Relaxed point defects in Mo2S2Se4Si (Pc)

Each is one defect in a periodic cell, named by the atoms that it adds and removes. Nearby atoms may have rearranged, and its site needn't be the most stable one. Unless it was free, the lattice is the bulk crystal's, which may come from another functional.

One interstitial H atom (HMo16S16Se32Si8, charge +1), loosely relaxed in r2SCAN+rVV10:
73
Lattice="0.4379 6.4419 -5.6643 0.4379 -6.4419 -5.6643 -23.2476 0 0.0767" pbc="T T T"
Se -3.934 -0.802 -10.308
S -0.735 -0.809 -10.054
Se -14.423 1.28 -9.973
Se -11.996 -1.314 -9.794
Se -7.339 -1.937 -9.434
Mo -2.319 0.803 -9.22
S -21.027 -2.412 -8.803
S -21.035 0.785 -8.8
Se -17.823 -2.418 -8.558
Si -13.299 -0.007 -8.466
Se -17.816 0.806 -8.54
Si -8.675 -3.223 -8.116
Si -8.674 3.218 -8.115
Mo -19.58 -0.802 -7.733
Mo -19.604 2.37 -7.703
Se -4.161 -2.418 -7.468
Se -4.152 0.796 -7.476
Se -4.159 4.023 -7.465
S -0.953 -2.422 -7.228
S -0.953 0.803 -7.223
S -0.958 4.02 -7.216
Se -14.635 -1.289 -7.139
Se -12.21 1.308 -6.962
Se -9.988 -1.914 -6.793
Se -9.987 4.529 -6.794
Se -7.557 -4.503 -6.603
Se -7.556 1.939 -6.601
Mo -2.546 -4.027 -6.391
Mo -2.537 -0.812 -6.394
Mo -2.547 2.409 -6.386
S -21.25 -4.033 -5.984
S -21.249 -0.791 -5.985
S -21.256 2.406 -5.943
S -21.253 5.654 -5.945
Se -18.038 -4.02 -5.734
Se -18.031 -0.799 -5.721
Se -18.044 2.418 -5.718
Se -18.037 5.647 -5.705
Si -13.515 0.002 -5.633
Si -8.893 -3.219 -5.283
Si -8.894 3.224 -5.283
Mo -19.806 -2.41 -4.959
Mo -19.8 -5.628 -4.887
Mo -19.8 0.804 -4.888
Mo -19.807 4.031 -4.899
Se -4.377 -4.029 -4.635
Se -4.368 -0.802 -4.644
Se -4.379 2.413 -4.633
S -1.176 -4.03 -4.395
S -1.174 -0.805 -4.393
S -1.175 2.418 -4.391
Se -14.854 1.288 -4.311
Se -12.428 -1.308 -4.125
Se -10.205 -4.53 -3.961
Se -10.207 1.914 -3.962
Se -7.774 -1.94 -3.77
Mo -2.768 -2.418 -3.554
Mo -2.757 0.807 -3.556
Mo -2.766 4.024 -3.557
H -22.722 -2.388 -3.262
S -21.374 -2.409 -3.135
S -21.473 0.821 -3.135
Se -18.318 -2.418 -2.894
Se -18.253 0.809 -2.877
Si -13.737 -0.003 -2.802
Mo -20.027 2.414 -2.073
Mo -20.031 -0.757 -2.035
Se -4.591 0.799 -1.812
S -1.391 0.806 -1.558
Se -15.081 -1.286 -1.484
Se -12.654 1.309 -1.292
Mo -2.976 -0.806 -0.725
Si -13.961 -0.002 0.029

One interstitial H atom (HMo16S16Se32Si8, charge -1), loosely relaxed in r2SCAN+rVV10:
73
Lattice="0.4379 6.4419 -5.6643 0.4379 -6.4419 -5.6643 -23.2476 0 0.0767" pbc="T T T"
Mo -19.358 0.815 -10.535
Se -3.946 -0.815 -10.325
S -0.744 -0.819 -10.065
Se -12.086 -1.285 -9.875
Se -14.37 1.446 -9.889
Se -9.601 1.599 -9.545
Se -7.428 -1.934 -9.304
Mo -2.332 0.793 -9.237
S -21.025 -2.407 -8.773
S -21.023 0.808 -8.776
Se -17.825 -2.414 -8.534
Si -13.274 0.039 -8.467
Se -17.819 0.814 -8.52
Si -8.711 -3.306 -8.04
Mo -19.586 -4.021 -7.709
Mo -19.576 -0.798 -7.703
Mo -19.587 2.422 -7.709
Se -4.169 -2.434 -7.481
Se -4.175 0.79 -7.49
Se -4.166 4.018 -7.475
S -0.964 -2.428 -7.241
S -0.968 0.796 -7.237
S -0.966 4.006 -7.241
Se -14.661 -1.195 -7.146
Se -12.069 1.225 -6.951
Se -7.573 -4.818 -6.753
Se -10.106 4.664 -6.68
Se -7.696 2.18 -6.638
Se -9.868 -2.101 -6.513
Mo -2.546 -4.042 -6.406
Mo -2.551 -0.818 -6.408
Mo -2.562 2.402 -6.402
S -21.242 -4.02 -5.942
S -21.24 -0.795 -5.944
S -21.246 2.422 -5.944
S -21.24 5.649 -5.945
Se -18.042 -4.013 -5.702
Se -18.037 -0.796 -5.687
Se -18.049 2.431 -5.703
Se -18.04 5.644 -5.684
Si -13.56 -6.28 -5.632
Si -13.519 0.07 -5.631
Si -8.986 3.319 -5.251
Si -8.698 -3.594 -5.205
Mo -19.803 -2.406 -4.876
Mo -19.798 0.815 -4.874
Mo -19.808 4.036 -4.875
Se -4.379 -4.045 -4.663
Se -4.379 -0.808 -4.66
Se -4.395 2.401 -4.649
S -1.182 -4.037 -4.404
S -1.183 -0.823 -4.409
Se -14.813 1.481 -4.386
S -1.184 2.41 -4.409
Se -12.575 -1.256 -4.059
Se -10.346 2.003 -3.936
Se -7.32 -2.467 -3.813
Mo -2.779 -2.431 -3.573
H -10.038 -2.02 -3.605
Mo -2.761 0.795 -3.576
Mo -2.778 4.013 -3.571
S -21.46 -2.404 -3.111
S -21.46 0.808 -3.112
Se -18.261 -2.414 -2.869
Se -18.258 0.817 -2.863
Si -13.807 0.18 -2.807
Si -9.357 -2.922 -2.66
Mo -20.011 -0.797 -2.039
Se -4.588 0.785 -1.83
S -1.393 0.791 -1.576
Se -15.235 -1.007 -1.486
Se -12.679 1.449 -1.293
Mo -2.979 -0.82 -0.738

One interstitial H atom (HMo16S16Se32Si8, atomic moments summing to 0.9 μB), loosely relaxed in r2SCAN+rVV10:
73
Lattice="0.4379 6.4419 -5.6643 0.4379 -6.4419 -5.6643 -23.2476 0 0.0767" pbc="T T T"
Mo -19.361 0.826 -10.514
Se -3.946 -0.79 -10.308
S -0.744 -0.797 -10.052
Se -14.411 1.278 -9.965
Se -11.984 -1.314 -9.787
Se -7.34 -1.943 -9.433
Mo -2.333 0.815 -9.22
S -21.024 -2.392 -8.75
S -21.029 0.818 -8.749
Se -17.831 -2.399 -8.504
Si -13.293 -0.006 -8.459
Se -17.82 0.828 -8.493
Si -8.68 -3.222 -8.114
Si -8.68 3.218 -8.114
Mo -19.595 -4.013 -7.681
Mo -19.587 -0.777 -7.677
Mo -19.604 2.383 -7.605
Se -4.17 -2.406 -7.467
Se -4.164 0.809 -7.475
Se -4.171 4.036 -7.462
S -0.966 -2.41 -7.226
S -0.964 0.816 -7.222
S -0.969 4.032 -7.218
Se -14.625 -1.28 -7.131
Se -12.193 1.307 -6.955
Se -9.992 -1.912 -6.792
Se -9.992 4.53 -6.792
Se -7.558 -4.497 -6.601
Se -7.56 1.944 -6.6
Mo -2.559 -4.017 -6.389
Mo -2.551 -0.797 -6.392
Mo -2.56 2.422 -6.384
S -21.259 -4.031 -5.944
S -21.257 -0.754 -5.945
S -21.265 2.432 -5.878
S -21.262 5.667 -5.879
Se -18.038 -4.011 -5.691
Se -18.032 -0.77 -5.678
Si -13.506 0.004 -5.626
Se -18.032 2.442 -5.648
Se -18.025 5.661 -5.634
Si -8.899 -3.218 -5.282
Si -8.9 3.224 -5.281
Mo -19.812 -2.392 -4.975
Mo -19.805 4.05 -4.852
Mo -19.799 0.831 -4.85
Se -4.389 -4.018 -4.633
Se -4.382 -0.789 -4.644
Se -4.391 2.425 -4.633
S -1.189 -4.016 -4.393
S -1.186 -0.793 -4.392
S -1.184 2.429 -4.389
Se -14.84 1.283 -4.303
Se -12.412 -1.308 -4.118
Se -10.21 -4.53 -3.96
Se -10.212 1.913 -3.96
Se -7.777 -1.944 -3.768
Mo -2.783 -2.405 -3.554
Mo -2.771 0.819 -3.556
Mo -2.778 4.037 -3.558
H -22.676 -2.384 -3.107
S -21.329 -2.391 -3.078
S -21.467 0.828 -3.085
Se -18.346 -2.398 -2.862
Si -13.73 -0.004 -2.795
Se -18.258 0.829 -2.829
Mo -20.033 -0.729 -1.937
Se -4.602 0.81 -1.811
S -1.402 0.818 -1.557
Se -15.074 -1.277 -1.477
Se -12.637 1.306 -1.284
Mo -2.989 -0.794 -0.722
Si -13.956 0 0.036
